Relaxed structures: amorphous SiO2/HfO2 with an oxide layer of 75% B and 25% Ta

Each slab has the added oxide between SiO2 below and HfO2 above. Learned potentials melted, quenched and relaxed it. DFT then relaxed only its middle, for up to 12 steps.

A slab (B6Hf24O110Si24Ta2), relaxed in r2SCAN:
166
Lattice="10.5 0 0 0 10.5 0 0 0 29" pbc="T T F"
O 7.251 0.693 5.392
O 0.292 7.362 5.423
O 4.544 0.043 5.476
O 1.915 9.595 5.547
O 9.718 9.804 5.508
O 3.735 7.748 5.617
O 0.119 4.393 5.84
O 5.562 2.706 5.865
Si 5.759 1.071 6.029
Si 0.486 8.895 5.992
Si 3.477 9.357 5.998
Si 8.717 0.44 6.124
O 9.642 1.796 6.122
O 4.323 5.068 6.122
Si 0.344 5.976 6.319
Si 3.5 6.407 6.579
Si 5.507 4.121 6.737
Si 10.071 3.192 6.834
O 1.92 6.02 6.797
O 6.832 5.11 6.869
O 9.479 6.137 7.249
O 5.866 0.78 7.625
O 8.721 3.647 7.599
O 0.529 8.757 7.626
O 3.595 9.379 7.626
O 8.28 10.356 7.595
Si 8.234 5.179 7.736
O 4.152 6.838 8.006
O 6.113 8.684 8.011
O 0.654 3.058 8.051
O 5.189 3.599 8.245
Si 6.819 10.139 8.278
Si 4.563 8.34 8.43
O 0.574 0.648 8.622
Si 0.458 9.596 8.998
Si 0.407 2.088 9.308
O 8.011 5.553 9.316
O 6.611 0.107 9.794
O 9.589 9.274 9.8
Si 5.001 3.674 9.872
O 1.714 9.113 9.941
O 9.498 1.947 10.103
O 4.755 8.342 10.059
O 1.484 2.733 10.276
O 3.548 4.277 10.253
O 3.775 0.198 10.433
O 5.279 2.225 10.576
O 6.072 4.607 10.624
Si 5.328 0.632 10.679
O 7.386 8.227 10.741
Si 7.596 5.069 10.831
O 9.946 6.961 10.893
Si 9.025 8.312 10.962
Si 2.174 3.986 11.053
O 1.143 5.245 11.056
Si 2.533 9.883 11.108
Si 5.883 8.59 11.249
O 8.634 3.96 11.384
O 1.535 0.524 11.64
Si 9.12 2.441 11.6
B 0.285 6.152 11.687
O 5.718 10.114 11.921
O 7.558 6.113 12.077
O 7.899 1.613 12.287
O 2.913 8.808 12.323
O 2.441 3.125 12.425
O 9.141 9.108 12.392
O 5.308 7.693 12.469
Si 1.464 1.825 12.636
O 10.401 2.288 12.576
O 3.315 6.037 12.805
O 0.217 6.284 13.015
Si 3.782 7.617 12.984
B 7.864 6.437 13.377
B 8.24 8.975 13.407
Si 7.485 1.266 13.814
O 7.732 7.788 13.784
O 1.963 1.077 13.973
B 3.786 5.809 14.098
O 7.87 10.134 14.125
O 6.051 1.842 14.237
O 8.276 5.566 14.308
O 0.898 4.029 14.559
O 4.269 4.698 14.615
O 3.879 7.159 14.653
Hf 10.226 5.676 14.845
O 8.537 1.8 14.93
Hf 4.994 3.084 15.459
B 0.384 3.381 15.605
Ta 2.103 0.513 15.757
O 0.346 10.052 15.809
O 0.443 7.124 15.86
O 3.156 9.51 15.861
Ta 9.137 0.298 16.004
O 0.562 2.088 16.022
O 3.412 2.096 15.963
O 10.082 4.13 16.486
O 8.115 9.547 16.846
Hf 3.776 7.768 17.058
O 5.188 3.773 17.267
O 5.5 6.476 17.41
O 2.387 6.293 17.453
O 9.146 1.28 17.62
O 2.018 0.941 17.702
O 5.318 1.224 17.673
O 8.934 7.053 17.7
Hf 0.356 7.455 17.845
O 5.201 8.923 17.926
Hf 7.093 7.693 18.011
Hf 3.724 2.359 18.141
Hf 0.077 2.745 18.083
O 1.881 3.518 18.183
O 2.416 8.652 18.311
O 10.47 9.262 18.812
Hf 5.59 5.082 19.08
Hf 5.625 10.491 19.131
Hf 2.31 5.258 19.184
Hf 1.759 10.222 19.248
Hf 8.827 10.471 19.223
O 9.752 3.979 19.349
O 7.327 9.193 19.345
O 3.977 3.821 19.497
O 7.391 4.163 19.637
O 0.615 6.403 19.551
O 6.915 6.615 19.647
O 3.681 0.86 19.654
O 0.2 1.226 19.661
O 7.251 1.169 19.698
O 3.908 6.374 19.671
B 8.647 4.402 19.99
O 1.977 5.173 21.306
O 5.477 5.17 21.305
O 8.974 5.173 21.308
O 1.979 10.423 21.304
O 5.476 10.419 21.305
O 8.974 10.422 21.302
O 1.977 2.449 21.499
O 5.476 2.446 21.5
O 8.976 2.449 21.499
O 1.976 7.698 21.498
O 5.476 7.695 21.499
O 8.976 7.697 21.499
Hf 0.226 1.335 21.786
Hf 3.726 1.332 21.791
Hf 7.226 1.332 21.79
Hf 0.225 6.583 21.791
Hf 3.725 6.582 21.788
Hf 7.225 6.582 21.79
Hf 1.978 3.918 22.89
Hf 5.477 3.917 22.888
Hf 8.976 3.917 22.89
Hf 1.977 9.168 22.886
Hf 5.476 9.165 22.889
Hf 8.976 9.168 22.886
O 0.226 2.77 23.314
O 3.726 2.768 23.317
O 7.227 2.768 23.316
O 0.226 5.211 23.263
O 3.727 5.209 23.261
O 7.224 5.208 23.262
O 0.226 8.021 23.314
O 3.725 8.017 23.313
O 7.226 8.018 23.315
O 0.225 10.461 23.256
O 3.725 10.459 23.262
O 7.227 10.459 23.261

A slab (B6Hf24O110Si24Ta2), relaxed in r2SCAN:
166
Lattice="10.5 0 0 0 10.5 0 0 0 29" pbc="T T F"
O 6.674 5.241 5.371
O 9.338 4.465 5.511
O 5.724 2.921 5.615
O 8.583 6.984 5.6
O 5.652 0.36 5.744
O 3.814 4.537 5.826
O 0.122 8.522 5.842
O 7.84 9.416 5.839
O 0.932 2.723 5.887
Si 8.158 5.497 6
O 5.369 8.294 5.991
O 1.144 0.239 6.085
Si 5.435 4.437 6.069
O 3.397 1.702 6.178
O 3.029 6.829 6.207
Si 9.041 8.372 6.256
Si 5.002 1.686 6.361
Si 6.322 9.556 6.405
Si 0.051 3.935 6.465
Si 1.845 1.586 6.588
O 1.177 5.092 6.687
O 2.973 9.179 6.732
Si 1.333 9.261 6.689
Si 2.759 5.348 6.788
Si 4.019 7.942 6.823
O 5.596 4.886 7.632
O 8.157 5.403 7.628
O 5.412 1.902 7.906
O 9.838 3.473 7.86
O 8.956 8.503 7.878
O 6.14 9.698 8.022
O 1.737 1.59 8.207
O 0.969 8.95 8.246
O 4.577 7.365 8.259
O 3.217 5.222 8.371
Si 8.679 4.283 8.678
Si 4.744 5.787 8.685
O 9.903 0.354 8.94
Si 9.995 9.21 8.891
O 7.448 3.324 9.136
Si 6.202 2.321 9.266
Si 0.709 1.305 9.437
Si 6.337 9.963 9.599
O 6.836 0.965 9.811
O 9.139 5.056 9.983
O 4.937 5.208 10.132
O 0.376 2.705 10.276
O 10.083 8.516 10.347
O 4.945 9.585 10.329
O 5.193 2.748 10.459
O 7.512 9.265 10.509
O 1.728 0.86 10.693
Si 4.361 3.98 11.06
O 2.834 3.453 11.201
Si 1.592 2.379 11.375
O 5.238 7.211 11.456
Si 8.897 5.234 11.56
Si 4.848 8.753 11.721
O 7.35 5.673 11.863
Si 10.097 7.929 11.865
O 10.024 6.323 11.953
Si 7.613 9.444 12.14
O 9.3 3.871 12.341
O 3.411 8.976 12.342
Si 5.866 6.039 12.394
O 4.833 4.717 12.453
O 8.693 8.345 12.573
O 0.857 8.483 12.674
O 6.084 9.256 12.691
O 1.31 2.302 12.951
O 8.027 0.213 13.078
Si 2.316 8.331 13.375
O 2.684 6.784 13.617
B 9.223 3.786 13.705
O 5.7 6.582 13.91
B 0.751 2.37 14.203
O 8.234 4.476 14.305
O 10.132 3.106 14.458
O 6.141 1.599 14.691
O 2.411 9.218 14.717
Hf 3.799 5.577 14.759
Ta 7.318 0.18 14.875
O 4.925 3.93 14.975
O 1.335 1.687 15.233
O 5.418 9.543 15.431
B 7.69 4.694 15.547
O 8.61 1.136 15.712
Hf 6.249 7.546 15.704
O 7.922 8.995 15.802
O 7.422 5.933 15.923
O 2.565 4.894 16.089
Hf 3.53 10.108 16.054
Ta 5.408 2.624 16.176
O 3.919 1.546 16.253
O 7.386 3.562 16.328
O 4.531 6.596 16.319
B 1.077 1.637 16.599
O 0.21 2.514 17.233
O 1.647 0.641 17.337
O 6.497 1.267 17.439
Hf 8.67 2.365 17.411
O 6.673 7.744 17.62
O 5.062 3.889 17.73
O 0.117 8.956 17.718
O 3.616 9.121 17.695
Hf 3.361 5.258 17.844
Hf 8.576 8.89 17.793
O 9.318 4.425 18.087
O 9.232 6.942 18.216
O 8.921 0.435 18.301
O 2.165 6.645 18.56
O 2.328 3.861 18.773
B 8.886 5.642 18.777
B 3.365 9.055 19.022
Hf 0.49 0.127 19.077
Hf 0.485 3.81 19.249
Hf 0.568 7.526 19.211
O 7.714 2.62 19.275
O 7.532 5.621 19.327
Hf 6.764 0.8 19.402
Hf 6.15 3.947 19.42
Hf 6.132 7.424 19.44
O 7.223 9.261 19.435
O 2.107 9.273 19.539
O 4.888 5.718 19.675
O 10.397 2.023 19.831
O 4.506 8.799 19.801
O 5.235 2.107 19.868
O 10.104 5.649 19.891
O 9.933 9.133 19.97
O 0.779 0.389 21.502
O 6.028 0.38 21.498
O 0.773 3.897 21.499
O 6.022 3.883 21.493
O 0.781 7.403 21.509
O 6.029 7.379 21.5
O 3.498 0.387 21.694
O 8.748 0.387 21.698
O 3.492 3.886 21.686
O 8.745 3.893 21.692
O 3.499 7.389 21.697
O 8.751 7.391 21.704
Hf 4.609 2.137 21.974
Hf 9.858 2.142 21.979
Hf 4.613 5.636 21.976
Hf 9.863 5.641 21.988
Hf 4.614 9.137 21.981
Hf 9.867 9.142 21.993
Hf 2.025 0.39 23.087
Hf 7.274 0.385 23.085
Hf 2.025 3.89 23.082
Hf 7.27 3.886 23.081
Hf 2.03 7.391 23.092
Hf 7.276 7.384 23.089
O 0.724 2.149 23.453
O 3.168 2.141 23.504
O 5.973 2.137 23.451
O 8.415 2.138 23.504
O 0.732 5.646 23.462
O 3.175 5.636 23.503
O 5.978 5.629 23.454
O 8.42 5.634 23.513
O 0.73 9.149 23.473
O 3.174 9.142 23.509
O 5.979 9.133 23.459
O 8.42 9.138 23.515

A slab (B6Hf24O110Si24Ta2), relaxed in r2SCAN:
166
Lattice="10.5 0 0 0 10.5 0 0 0 29" pbc="T T F"
O 9.456 5.36 5.285
O 6.75 5.894 5.306
O 4.896 7.964 5.281
O 4.37 0.25 5.581
O 0.571 7.324 5.581
O 1.628 4.806 5.667
O 4.18 5.397 5.739
O 2.514 9.02 5.682
Si 5.356 6.507 5.9
O 6.089 2.103 6.048
O 3.513 2.834 6.026
Si 0.357 5.767 6.02
Si 4.083 9.208 6.005
O 0.042 10.028 6.035
Si 8.049 5.33 6.112
Si 1.043 8.726 6.242
Si 3.06 4.377 6.34
Si 4.574 1.642 6.399
O 7.927 3.803 6.62
O 8.487 1.21 6.817
Si 7.349 2.369 7.028
Si 9.803 0.37 7.239
O 8.207 6.273 7.432
O 5.62 6.753 7.482
O 0.142 5.611 7.641
O 4.476 9.098 7.586
O 1.114 8.47 7.834
O 0.369 1.413 7.944
O 4.504 1.344 8.004
O 2.906 4.525 7.963
Si 4.758 7.742 8.42
O 9.441 9.755 8.368
Si 9.351 6.058 8.546
O 6.78 2.412 8.565
O 3.315 7.041 8.586
Si 0.017 8.71 8.992
Si 2.98 5.566 9.186
Si 5.455 1.737 9.285
Si 0.449 1.988 9.424
O 9.746 7.389 9.385
O 2.025 2.244 9.466
O 10.089 3.327 9.494
O 8.647 5.257 9.753
O 5.63 7.923 9.763
O 1.597 5.384 10.023
O 0.961 9.306 10.198
O 6.027 0.627 10.322
O 4.439 2.506 10.321
O 4.102 5.275 10.345
O 10.403 1.144 10.693
Si 9.318 4.132 10.656
O 3.572 8.905 10.739
Si 2.925 2.148 10.779
Si 4.99 8.29 11.205
Si 2.214 9.613 11.209
O 2.667 0.675 11.414
O 8.165 3.341 11.441
O 8.198 0.026 11.547
Si 1.515 4.752 11.53
O 2.29 3.301 11.748
Si 6.613 0.174 11.773
O 10.422 4.617 11.786
Si 4.063 5.613 11.947
Si 9.579 0.711 12.014
O 5.936 9.249 12.066
O 4.786 7.023 12.17
O 2.466 5.713 12.438
O 1.786 8.887 12.591
B 8.36 2.946 12.756
O 4.69 4.499 12.896
B 0.454 8.933 12.925
O 10.399 10.196 12.932
O 9.26 1.951 13.001
O 6.361 1.057 13.135
O 10.239 7.848 13.248
O 7.7 3.561 13.734
Hf 3.696 3.76 14.427
O 4.285 1.928 14.459
O 1.682 3.49 14.538
Si 5.702 1.177 14.639
Hf 9.388 7.221 14.915
O 8.498 9.191 14.992
O 0.371 5.897 15.196
O 7.917 5.989 15.247
O 5.491 10.177 15.248
B 8.962 10.306 15.351
Hf 7.464 4.107 15.561
O 5.329 4.432 15.68
O 9.386 0.909 15.763
O 6.553 1.984 15.802
Ta 0.967 4.35 16.018
O 9.644 3.569 16.07
O 3.081 4.621 16.281
B 5.439 9.716 16.52
B 4.439 4.496 16.835
O 9.906 7.822 16.755
O 5.716 8.423 16.816
Hf 9.807 2.026 17.523
O 5.12 0.109 17.595
O 7.505 3.642 17.608
O 1.061 3.144 17.665
O 4.591 3.263 17.691
O 0.546 0.491 17.842
O 4.763 5.584 17.798
O 0.706 5.635 17.876
Hf 6.219 2.034 17.99
O 8.009 0.958 18.106
O 8.056 6.359 18.222
Hf 6.096 7.096 18.243
Ta 9.98 7.062 18.409
O 1.431 7.968 18.998
O 3.845 8.014 19.007
O 9.578 3.316 19.29
B 2.66 7.347 19.259
O 9.518 8.715 19.32
Hf 0.956 4.284 19.422
O 6.439 8.698 19.414
Hf 0.846 10.008 19.441
Hf 4.477 4.386 19.526
Hf 7.928 4.548 19.455
Hf 4.575 9.86 19.503
Hf 7.987 10.096 19.573
O 6.237 3.298 19.71
O 2.735 3.523 19.806
O 2.76 0.178 19.872
O 6.134 0.693 19.945
O 2.694 6.109 19.873
O 9.759 5.805 20.012
O 6.143 5.882 19.984
O 9.724 0.614 20.099
O 0.958 4.693 21.642
O 4.465 4.694 21.644
O 7.959 4.69 21.646
O 0.958 9.942 21.642
O 4.468 9.943 21.643
O 7.959 9.941 21.646
O 0.958 1.966 21.835
O 4.46 1.968 21.837
O 7.957 1.966 21.842
O 0.96 7.217 21.834
O 4.462 7.217 21.838
O 7.96 7.216 21.84
Hf 2.71 0.853 22.126
Hf 6.209 0.85 22.131
Hf 9.708 0.851 22.129
Hf 2.711 6.103 22.126
Hf 6.211 6.101 22.13
Hf 9.709 6.102 22.128
Hf 0.959 3.437 23.224
Hf 4.46 3.437 23.226
Hf 7.959 3.437 23.229
Hf 0.962 8.687 23.224
Hf 4.463 8.687 23.227
Hf 7.962 8.686 23.229
O 2.708 2.289 23.65
O 2.709 4.729 23.596
O 6.209 4.727 23.603
O 9.708 4.729 23.6
O 2.711 9.98 23.595
O 6.21 9.977 23.605
O 9.71 9.979 23.601
O 6.207 2.287 23.656
O 9.71 2.289 23.653
O 2.711 7.539 23.651
O 6.211 7.536 23.655
O 9.713 7.539 23.652

A slab (B6Hf24O110Si24Ta2), relaxed in r2SCAN:
166
Lattice="10.5 0 0 0 10.5 0 0 0 29" pbc="T T F"
O 3.771 7.743 5.28
O 9.585 5.311 5.384
O 9.465 2.635 5.507
O 9.933 0.17 5.559
O 1.26 6.575 5.558
O 5.697 9.625 5.561
O 1.648 9.165 5.658
O 7.476 1.032 5.921
O 9.752 8.157 5.937
Si 2.315 7.725 5.977
Si 10.224 6.617 6.122
O 6.062 6.858 6.052
Si 5.131 8.196 6.067
Si 9.016 1.282 6.275
O 4.958 1.707 6.258
Si 9.757 3.975 6.312
Si 0.182 9.459 6.274
Si 6.038 0.501 6.384
O 5.662 4.224 6.626
O 0.708 3.971 7.029
Si 4.71 3.021 7.196
O 3.136 3.356 7.224
Si 5.891 5.716 7.226
O 8.655 4.036 7.501
O 2.402 7.455 7.587
O 4.741 8.423 7.638
O 9.818 6.382 7.694
O 6.136 0.165 7.944
O 9.345 1.273 7.895
O 0.458 9.829 7.85
Si 1.774 3.389 8.094
O 4.539 5.926 8.117
O 7.151 5.95 8.215
Si 8.667 5.42 8.335
Si 3.788 7.325 8.394
O 1.317 1.88 8.525
Si 0.189 0.711 8.684
O 5.104 2.772 8.74
O 1.743 4.327 9.4
Si 6 10.369 9.564
O 9.093 5.325 9.86
O 3.457 7.62 9.918
O 4.486 9.98 10.033
Si 5.979 2.772 10.124
O 7.505 3.35 10.168
O 6.986 9.24 10.242
O 10.412 0.397 10.254
O 6.247 1.215 10.415
O 1.966 9.818 10.357
Si 3.346 9.053 10.646
Si 8.787 4.081 10.837
O 10.252 3.31 10.939
Si 1.181 4.142 10.912
B 0.864 10.291 11.018
O 5.069 3.582 11.18
O 0.795 5.59 11.552
O 2.466 3.561 11.73
Si 6.977 8.553 11.738
O 8.114 7.406 11.926
O 5.601 7.715 11.861
O 3.826 5.847 11.999
Si 3.917 4.209 12.139
O 3.327 8.613 12.247
O 8.366 4.691 12.259
O 0.768 10.149 12.368
Si 4.285 7.26 12.659
O 7.073 9.659 12.913
Si 8.213 6.145 12.971
Si 0.673 5.935 13.113
O 1.632 7.191 13.418
O 4.354 3.967 13.663
O 9.706 6.393 13.65
Ta 1.482 9.057 13.763
O 1.135 4.648 13.955
O 6.958 6.041 13.955
O 6.816 1.331 14.347
O 4.417 7.117 14.272
Si 6.83 10.185 14.442
O 2.798 9.755 14.833
Hf 5.456 5.052 14.877
O 0.107 8.801 14.888
O 5.5 9.571 15.101
B 1.028 4.277 15.259
O 6.668 3.524 15.435
O 8.06 9.636 15.381
B 6.758 2.141 15.472
O 0.813 3.005 15.635
Hf 4.003 8.514 15.916
O 9.029 5.758 16.166
Hf 0.039 7.201 16.208
O 1.062 5.213 16.295
O 3.954 5.326 16.342
O 2.196 7.59 16.295
B 8.146 9.095 16.63
O 6.813 1.52 16.671
O 6.147 5.814 16.791
O 9.241 8.431 17.099
Ta 7.84 5.084 17.415
B 4.851 5.799 17.415
Hf 0.569 3.171 17.6
O 7.131 9.151 17.573
O 4.422 7.237 17.69
O 4.258 9.787 17.677
O 1.075 1.301 17.776
Hf 2.48 5.978 17.843
O 4.426 1.879 17.961
Hf 6.038 0.437 18.128
O 9.145 3.667 18.126
O 0.676 6.973 18.134
Hf 2.776 0.722 18.478
O 2.003 4.12 18.5
O 4.419 5.097 18.609
O 8.009 6.402 18.581
O 8.088 0.852 18.746
O 6.646 3.939 18.676
B 9.275 0.54 19.38
Hf 4.515 3.235 19.435
Hf 7.776 8.197 19.494
Hf 4.424 8.361 19.519
O 2.463 9.575 19.527
O 9.735 9.783 19.47
Hf 7.914 2.747 19.582
Hf 0.777 8.314 19.632
O 6.002 9.648 19.719
O 2.639 7.059 19.845
O 9.758 1.682 20.009
O 2.946 1.923 20.009
O 6.075 1.876 19.969
O 6.07 7.188 20.04
O 9.588 7.351 20.156
O 0.898 3.083 21.665
O 4.404 3.082 21.659
O 7.902 3.083 21.662
O 0.903 8.334 21.675
O 4.405 8.335 21.675
O 7.907 8.337 21.676
O 0.902 0.556 21.862
O 4.403 0.555 21.862
O 7.903 0.556 21.869
O 0.904 5.808 21.863
O 4.404 5.808 21.858
O 7.903 5.811 21.864
Hf 2.653 1.672 22.145
Hf 6.153 1.671 22.147
Hf 9.652 1.674 22.151
Hf 2.655 6.925 22.156
Hf 6.154 6.926 22.155
Hf 9.654 6.926 22.157
Hf 0.903 4.337 23.249
Hf 4.403 4.335 23.244
Hf 7.901 4.335 23.247
Hf 0.903 9.59 23.258
Hf 4.402 9.589 23.259
Hf 7.903 9.588 23.262
O 2.654 3.043 23.614
O 6.152 3.041 23.616
O 9.649 3.043 23.622
O 2.653 8.296 23.629
O 6.154 8.293 23.631
O 9.656 8.295 23.632
O 2.653 0.239 23.68
O 6.15 0.236 23.683
O 9.654 0.238 23.683
O 2.655 5.484 23.677
O 6.151 5.482 23.676
O 9.653 5.484 23.677

A slab (B6Hf24O110Si24Ta2), relaxed in r2SCAN:
166
Lattice="10.5 0 0 0 10.5 0 0 0 29" pbc="T T F"
O 0.125 0.099 5.272
O 0.422 7.996 5.329
O 2.744 9.601 5.479
O 8.546 9.056 5.575
O 8.246 1.367 5.696
Si 1.164 9.407 5.737
O 8.871 6.288 5.839
O 7.656 3.997 5.88
Si 9.131 0.048 5.979
Si 9.46 7.758 6.059
O 4.395 0.877 6.428
O 6.388 6.367 6.416
O 4.925 8.612 6.494
Si 7.702 5.45 6.615
Si 7.792 2.586 6.686
Si 3.871 9.848 6.663
O 3.899 6.18 7.136
O 3.931 3.467 7.24
Si 5.206 7.167 7.176
O 6.352 2.299 7.339
O 1.158 9.436 7.349
Si 4.771 2.083 7.472
O 9.299 10.493 7.608
O 9.624 7.905 7.695
O 8.867 2.793 7.897
Si 3.706 4.853 8.072
O 7.91 5.144 8.22
Si 10.282 9.322 8.155
O 3.472 9.816 8.251
O 5.641 7.363 8.742
O 2.251 5.004 8.771
O 4.45 1.598 8.985
Si 8.786 3.986 9.008
O 10.185 4.828 9.168
O 4.848 4.931 9.252
Si 3.374 0.436 9.354
O 1.936 1.142 9.434
O 10.45 9.426 9.748
Si 1.111 4.635 9.893
Si 5.374 6.32 9.928
O 0.872 3.144 10.497
O 8.324 3.553 10.486
O 6.714 6.179 10.809
O 3.483 10.135 10.751
Si 1.539 1.759 10.883
O 4.211 6.918 10.887
O 8.573 0.208 11.12
O 6.008 10.198 11.138
O 1.472 5.483 11.217
Si 10.034 10.032 11.186
O 0.587 0.694 11.632
O 2.865 2.116 11.745
Si 7.214 0.437 11.942
Si 4.59 10.046 11.883
O 6.872 2.031 11.96
Si 7.907 3.264 12.027
O 9.995 8.847 12.258
Si 6.904 6.093 12.419
Si 4.191 7.187 12.483
B 3.803 2.01 12.709
O 7.275 4.562 12.731
Si 1.5 5.791 12.812
O 4.453 8.754 12.8
O 8.03 7.133 12.909
O 4.402 0.765 12.984
O 2.729 6.86 13.036
O 9.094 2.825 13.061
O 5.476 6.422 13.114
O 0.069 6.471 13.115
Si 9.513 7.673 13.266
O 7.147 10.372 13.444
O 4.182 3.043 13.479
O 1.759 4.641 13.901
Si 9.394 2.852 14.649
B 4.367 2.729 14.828
O 9.632 8.246 14.77
Hf 5.923 0.275 14.968
O 0.323 2.229 14.967
O 5.499 2.158 15.277
O 9.187 4.381 15.273
O 4.458 5.275 15.394
O 8.327 1.931 15.566
O 3.226 2.815 15.593
Hf 2.539 4.917 15.743
O 4.314 9.9 15.729
O 1.757 6.717 15.84
O 4.515 7.593 15.797
B 5.093 6.356 15.876
Hf 0.729 8.334 15.893
O 1.477 10.177 16.116
Hf 1.613 1.834 16.42
B 4.082 8.738 16.385
O 6.991 10.1 16.416
O 6.325 6.264 16.491
B 8.929 4.542 16.596
B 8.402 2.105 16.92
O 1.348 3.857 17.121
O 8.776 3.369 17.389
O 8.858 5.658 17.363
O 3.338 8.666 17.591
O 0.53 8.321 17.832
O 2.975 1.125 17.889
O 8.255 1.157 17.894
O 0.441 1.177 17.962
O 3.532 4.905 17.995
O 8.346 8.228 18.119
Ta 7.02 6.627 18.212
O 5.906 8.295 18.204
Ta 7.128 9.872 18.278
Hf 1.675 10.023 18.329
O 6.887 4.787 18.762
Hf 1.702 4.606 19.028
O 5.592 10.496 19.133
O 5.459 2.736 19.168
Hf 9.008 4.571 19.395
O 0.218 6.016 19.351
Hf 4.149 8.031 19.435
Hf 9.64 1.334 19.522
Hf 4.17 1.366 19.45
O 0.165 3.306 19.497
Hf 4.836 4.559 19.456
Hf 9.87 7.948 19.487
O 5.53 6.519 19.619
O 0.245 9.889 19.778
O 2.89 6.53 19.927
O 8.291 6.538 19.945
O 3.027 9.851 19.924
O 8.211 10.128 19.905
O 8.259 2.822 20.043
O 2.966 3.178 19.962
O 4.17 1.218 21.58
O 9.422 1.22 21.591
O 4.17 4.726 21.585
O 9.421 4.722 21.592
O 4.169 8.218 21.582
O 9.422 8.217 21.591
O 1.643 1.218 21.777
O 6.894 1.22 21.781
O 1.64 4.722 21.772
O 6.895 4.72 21.782
O 1.639 8.216 21.778
O 6.894 8.22 21.784
Hf 2.759 2.971 22.059
Hf 8.012 2.969 22.072
Hf 2.76 6.47 22.064
Hf 8.012 6.472 22.075
Hf 2.758 9.968 22.061
Hf 8.01 9.97 22.074
Hf 0.177 1.218 23.172
Hf 5.42 1.218 23.166
Hf 0.178 4.719 23.173
Hf 5.424 4.72 23.169
Hf 0.175 8.217 23.176
Hf 5.419 8.219 23.17
O 4.127 2.971 23.534
O 9.382 2.97 23.546
O 4.126 6.478 23.543
O 4.127 9.971 23.535
O 9.383 9.971 23.545
O 1.324 2.972 23.589
O 6.568 2.969 23.593
O 1.324 6.465 23.596
O 6.567 6.468 23.597
O 9.379 6.475 23.552
O 1.325 9.966 23.595
O 6.569 9.97 23.597
